Relaxed structures: Fm-3m Cu(110) on P63mc CdSe(11-20)

6 cells of Cu(110) on 1 of CdSe(11-20), with [001] along [0001]; the film is strained by −1.0% and −1.3% in the plane and +1.1% along its normal. The learned potential PET-MAD placed the film on the substrate, for up to three pairs of terminations. DFT then relaxed up to 6 Å on each side of the interface, with the rest of the substrate held and the rest of the film rigid, and the same atoms of each slab alone.

The interface (Cd22Cu60Se22), relaxed in r2SCAN+rVV10:
104
Lattice="7.0487 0 0 0 7.4971 0 0 0 48" pbc="T T F"
Se 0.739 2.359 6.637
Se 4.264 5.131 6.637
Cd 3.142 2.926 7.334
Cd 6.669 4.565 7.332
Cd 7.027 1.241 8.879
Cd 3.5 6.252 8.878
Se 4.348 1.275 8.973
Se 0.823 6.218 8.972
Se 0.837 2.482 11.087
Se 4.361 5.013 11.088
Cd 3.493 2.511 11.153
Cd 7.017 4.984 11.154
Se 4.394 1.25 13.274
Cd 7.047 1.25 13.274
Se 0.87 6.248 13.274
Cd 3.523 6.248 13.274
Se 0.87 2.499 15.438
Cd 3.523 2.499 15.438
Se 4.394 4.998 15.438
Cd 7.047 4.998 15.438
Se 4.394 1.25 17.602
Cd 7.047 1.25 17.602
Se 0.87 6.248 17.602
Cd 3.523 6.248 17.602
Se 0.87 2.499 19.766
Cd 3.523 2.499 19.766
Se 4.394 4.998 19.766
Cd 7.047 4.998 19.766
Se 4.394 1.25 21.931
Cd 7.047 1.25 21.931
Se 0.87 6.248 21.931
Cd 3.523 6.248 21.931
Cd 3.479 2.545 24.032
Cd 7.004 4.951 24.031
Se 0.851 2.483 24.088
Se 4.375 5.013 24.087
Cd 7.031 1.181 26.216
Se 4.377 1.294 26.166
Se 0.853 6.2 26.166
Cd 3.506 6.313 26.217
Cd 4.001 2.192 28.593
Se 0.534 2.305 28.576
Se 4.057 5.187 28.577
Cd 0.476 5.299 28.592
Cu 5.918 1.243 30.148
Cu 5.806 3.738 30.102
Cu 2.281 3.754 30.101
Cu 2.392 6.249 30.148
Cu 2.149 1.237 30.158
Cu 5.674 6.255 30.158
Cu 4.034 2.48 31.335
Cu 0.51 5.011 31.336
Cu 4.031 0.063 31.37
Cu 0.507 7.428 31.371
Cu 0.509 2.526 31.48
Cu 4.034 4.965 31.479
Cu 2.251 1.236 32.678
Cu 5.811 1.235 32.676
Cu 2.269 3.745 32.669
Cu 5.793 3.745 32.669
Cu 2.287 6.255 32.676
Cu 5.775 6.254 32.678
Cu 4.03 0.005 33.939
Cu 4.031 2.489 33.92
Cu 0.507 5.001 33.919
Cu 0.506 7.484 33.939
Cu 0.505 2.495 33.967
Cu 4.029 4.994 33.967
Cu 2.267 1.241 35.22
Cu 5.793 1.24 35.22
Cu 2.268 3.744 35.214
Cu 5.792 3.745 35.214
Cu 2.268 6.248 35.22
Cu 5.792 6.248 35.219
Cu 0.505 2.495 36.502
Cu 4.03 2.495 36.502
Cu 0.505 4.994 36.502
Cu 4.03 4.994 36.502
Cu 0.505 7.493 36.502
Cu 4.03 7.493 36.502
Cu 2.267 1.245 37.753
Cu 5.792 1.245 37.753
Cu 2.267 3.744 37.753
Cu 5.792 3.744 37.753
Cu 2.267 6.243 37.753
Cu 5.792 6.243 37.753
Cu 0.505 2.497 39.005
Cu 4.03 2.497 39.005
Cu 0.505 4.995 39.005
Cu 4.03 4.995 39.005
Cu 0.505 7.495 39.005
Cu 4.03 7.495 39.005
Cu 2.266 1.244 40.304
Cu 5.79 1.244 40.304
Cu 2.266 3.743 40.304
Cu 5.79 3.743 40.304
Cu 2.266 6.242 40.304
Cu 5.79 6.242 40.304
Cu 0.503 2.492 41.463
Cu 4.027 2.492 41.463
Cu 0.503 4.991 41.463
Cu 4.027 4.991 41.463
Cu 0.503 7.49 41.463
Cu 4.027 7.49 41.463

The strained slab of Fm-3m Cu(110) alone (Cu60), relaxed in r2SCAN+rVV10:
60
Lattice="7.0487 0 0 0 7.4971 0 0 0 25.6" pbc="T T F"
Cu 2.254 1.242 7.134
Cu 5.781 1.242 7.134
Cu 2.256 3.741 7.135
Cu 5.78 3.741 7.134
Cu 2.256 6.24 7.134
Cu 5.779 6.24 7.134
Cu 0.494 2.492 8.291
Cu 4.018 2.491 8.289
Cu 0.494 4.991 8.29
Cu 4.018 4.99 8.29
Cu 0.494 7.489 8.29
Cu 4.018 7.49 8.29
Cu 2.256 1.242 9.602
Cu 5.78 1.242 9.602
Cu 2.256 3.741 9.603
Cu 5.78 3.741 9.603
Cu 2.256 6.24 9.602
Cu 5.78 6.24 9.603
Cu 0.494 2.492 10.868
Cu 4.018 2.492 10.867
Cu 0.494 4.991 10.867
Cu 4.018 4.991 10.868
Cu 0.494 7.49 10.867
Cu 4.018 7.49 10.867
Cu 2.256 1.242 12.145
Cu 5.78 1.242 12.145
Cu 2.256 3.741 12.145
Cu 5.78 3.741 12.145
Cu 2.256 6.24 12.145
Cu 5.78 6.24 12.145
Cu 0.494 2.491 13.431
Cu 4.018 2.491 13.431
Cu 0.494 4.99 13.431
Cu 4.018 4.99 13.431
Cu 0.494 7.489 13.431
Cu 4.018 7.489 13.431
Cu 2.256 1.242 14.682
Cu 5.78 1.242 14.682
Cu 2.256 3.741 14.682
Cu 5.78 3.741 14.682
Cu 2.256 6.24 14.682
Cu 5.78 6.24 14.682
Cu 0.494 2.493 15.934
Cu 4.018 2.493 15.934
Cu 0.494 4.992 15.934
Cu 4.018 4.992 15.934
Cu 0.494 7.491 15.934
Cu 4.018 7.491 15.934
Cu 2.255 1.24 17.233
Cu 5.779 1.24 17.233
Cu 2.255 3.739 17.233
Cu 5.779 3.739 17.233
Cu 2.255 6.238 17.233
Cu 5.779 6.238 17.233
Cu 0.492 2.488 18.392
Cu 4.016 2.488 18.392
Cu 0.492 4.987 18.392
Cu 4.016 4.987 18.392
Cu 0.492 7.487 18.392
Cu 4.016 7.487 18.392
